Relaxed crystal structures

LaNbS4 (I4/mcm), relaxed in r2SCAN+rVV10:
{"group": "I4/mcm", "cell": {"a": 7.381, "c": 13.027}, "sites": [["La", "4a", 0, 0, 0.25], ["Nb", "4b", 0, 0.5, 0.25], ["S", "16l", 0.171, 0.671, 0.1417]]}

LaNbS4 (P2/c), relaxed in r2SCAN+rVV10:
{"group": "P2/c", "cell": {"a": 6.426, "b": 6.726, "c": 6.672, "beta": 103.59}, "sites": [["La", "2e", 0, 0.7493, 0.25], ["Nb", "2f", 0.5, 0.3277, 0.25], ["S", "4g", 0.7578, 0.0884, 0.3658], ["S", "4g", 0.2748, 0.4286, 0.4949]]}

LaNbS4 (Pc), relaxed in r2SCAN+rVV10:
{"group": "Pc", "cell": {"a": 5.956, "b": 12.584, "c": 6.549, "beta": 92.16}, "sites": [["La", "2a", 0, 0.1793, 0], ["La", "2a", 0.4897, 0.187, 0.472], ["Nb", "2a", 0.4507, 0.4999, 0.3962], ["Nb", "2a", 0.9529, 0.4965, 0.1383], ["S", "2a", 0.1522, 0.0347, 0.3384], ["S", "2a", 0.2792, 0.3773, 0.6471], ["S", "2a", 0.285, 0.3715, 0.1436], ["S", "2a", 0.4941, 0.1702, 0.9891], ["S", "2a", 0.6412, 0.0482, 0.8219], ["S", "2a", 0.7779, 0.3772, 0.391], ["S", "2a", 0.7825, 0.3778, 0.8768], ["S", "2a", 0.9903, 0.1698, 0.4458]]}

LaNbS4 (C2/c), relaxed in r2SCAN+rVV10:
{"group": "I2/c", "cell": {"a": 6.705, "b": 13.75, "c": 6.201, "beta": 101.95}, "sites": [["La", "4e", 0, 0.6286, 0.25], ["Nb", "4e", 0, 0.0858, 0.25], ["S", "8f", 0.2394, 0.0348, 0.017], ["S", "8f", 0.1307, 0.2072, 0.4969]]}

LaNbS4 (P-1), relaxed in r2SCAN+rVV10:
{"group": "P-1", "cell": {"a": 5.819, "b": 8.966, "c": 26.291, "alpha": 91.04, "beta": 89, "gamma": 71.22}, "sites": [["S", "2i", 0.9384, 0.1195, -0.0001], ["S", "2i", 0.3795, 0.2385, 0.0004], ["S", "2i", 0.2615, 0.4765, 0.0002], ["La", "2i", 0.2024, 0.0093, 0.0984], ["La", "2i", 0.5426, 0.3421, 0.0978], ["La", "2i", 0.8786, 0.6764, 0.0974], ["S", "2i", 0.692, 0.0091, 0.103], ["S", "2i", 0.0352, 0.3415, 0.1172], ["S", "2i", 0.3721, 0.6801, 0.1173], ["S", "2i", 0.5047, 0.3765, 0.2064], ["S", "2i", 0.8711, 0.6591, 0.2063], ["S", "2i", 0.0115, 0.0126, 0.2011], ["S", "2i", 0.3616, 0.023, 0.2047], ["La", "2i", 0.0174, 0.3342, 0.2289], ["La", "2i", 0.3575, 0.7052, 0.2295], ["S", "2i", 0.8868, 0.0883, 0.3266], ["S", "2i", 0.6883, 0.4881, 0.3265], ["S", "2i", 0.4878, 0.8843, 0.3273], ["S", "2i", 0.29, 0.2845, 0.3279], ["S", "2i", 0.0904, 0.6851, 0.3277], ["Nb", "2i", 0.2093, 0.0903, 0.3866], ["Nb", "2i", 0.015, 0.4893, 0.3869], ["Nb", "2i", 0.8177, 0.8932, 0.3861], ["Nb", "2i", 0.6207, 0.2894, 0.3864], ["Nb", "2i", 0.4142, 0.6923, 0.3872], ["S", "2i", 0.8725, 0.0957, 0.4452], ["S", "2i", 0.6742, 0.4963, 0.4446], ["S", "2i", 0.4761, 0.8961, 0.4444], ["S", "2i", 0.2771, 0.294, 0.4443], ["S", "2i", 0.0737, 0.6951, 0.4447]]}

LaNbS4 (Pnna), relaxed in r2SCAN+rVV10:
{"group": "Pnna", "cell": {"a": 6.657, "b": 12.532, "c": 6.714}, "sites": [["La", "4d", 0.1341, 0.25, 0.25], ["Nb", "4c", 0.25, 0, 0.8269], ["S", "8e", 0.3069, 0.1287, 0.5865], ["S", "8e", 0.5463, 0.888, 0.9287]]}

LaNbS4 (P21/c), relaxed in r2SCAN+rVV10:
{"group": "P2_1/n", "cell": {"a": 14.868, "b": 7.999, "c": 9.09, "beta": 87.5}, "sites": [["La", "4e", 0.1376, 0.6785, 0.189], ["La", "4e", 0.1305, 0.9574, 0.6346], ["Nb", "4e", 0.085, 0.1764, 0.0851], ["Nb", "4e", 0.1064, 0.4542, 0.6299], ["S", "4e", 0.0823, 0.0238, 0.303], ["S", "4e", 0.2111, 0.6161, 0.7361], ["S", "4e", 0.0485, 0.6765, 0.4791], ["S", "4e", 0.2247, 0.3211, 0.0901], ["S", "4e", 0.0697, 0.245, 0.8098], ["S", "4e", 0.1931, 0.2918, 0.4778], ["S", "4e", 0.0117, 0.4092, 0.1773], ["S", "4e", 0.0904, 0.9, 0.953]]}

LaNbS4 (Fmm2), relaxed in r2SCAN+rVV10:
{"group": "Fmm2", "cell": {"a": 8.808, "b": 9.881, "c": 13.162}, "sites": [["La", "8b", 0.25, 0.25, 0], ["Nb", "8c", 0, 0.1404, 0.2421], ["S", "8c", 0, 0.1753, 0.8692], ["S", "8c", 0, 0.1843, 0.6222], ["S", "8d", 0.1175, 0, 0.3936], ["S", "8d", 0.1912, 0, 0.1589]]}

LaNbS4 (P21/c), relaxed in r2SCAN+rVV10:
{"group": "P2_1/a", "cell": {"a": 15.192, "b": 5.969, "c": 6.521, "beta": 105.32}, "sites": [["La", "4e", 0.1551, 0.1368, 0.1533], ["Nb", "4e", 0.0784, 0.744, 0.6391], ["S", "4e", 0.0144, 0.0719, 0.755], ["S", "4e", 0.0736, 0.4209, 0.3998], ["S", "4e", 0.1656, 0.62, 0.9691], ["S", "4e", 0.203, 0.8795, 0.5342]]}

LaNbS4 (P21/c), relaxed in r2SCAN+rVV10:
{"group": "P2_1/c", "cell": {"a": 6.235, "b": 7.629, "c": 11.911, "beta": 89.9}, "sites": [["La", "4e", 0.2097, 0.1864, 0.256], ["Nb", "4e", 0.2692, 0.6161, 0.433], ["S", "4e", 0.0644, 0.5864, 0.614], ["S", "4e", 0.0988, 0.6266, 0.898], ["S", "4e", 0.3581, 0.5458, 0.2449], ["S", "4e", 0.4018, 0.2127, 0.0015]]}
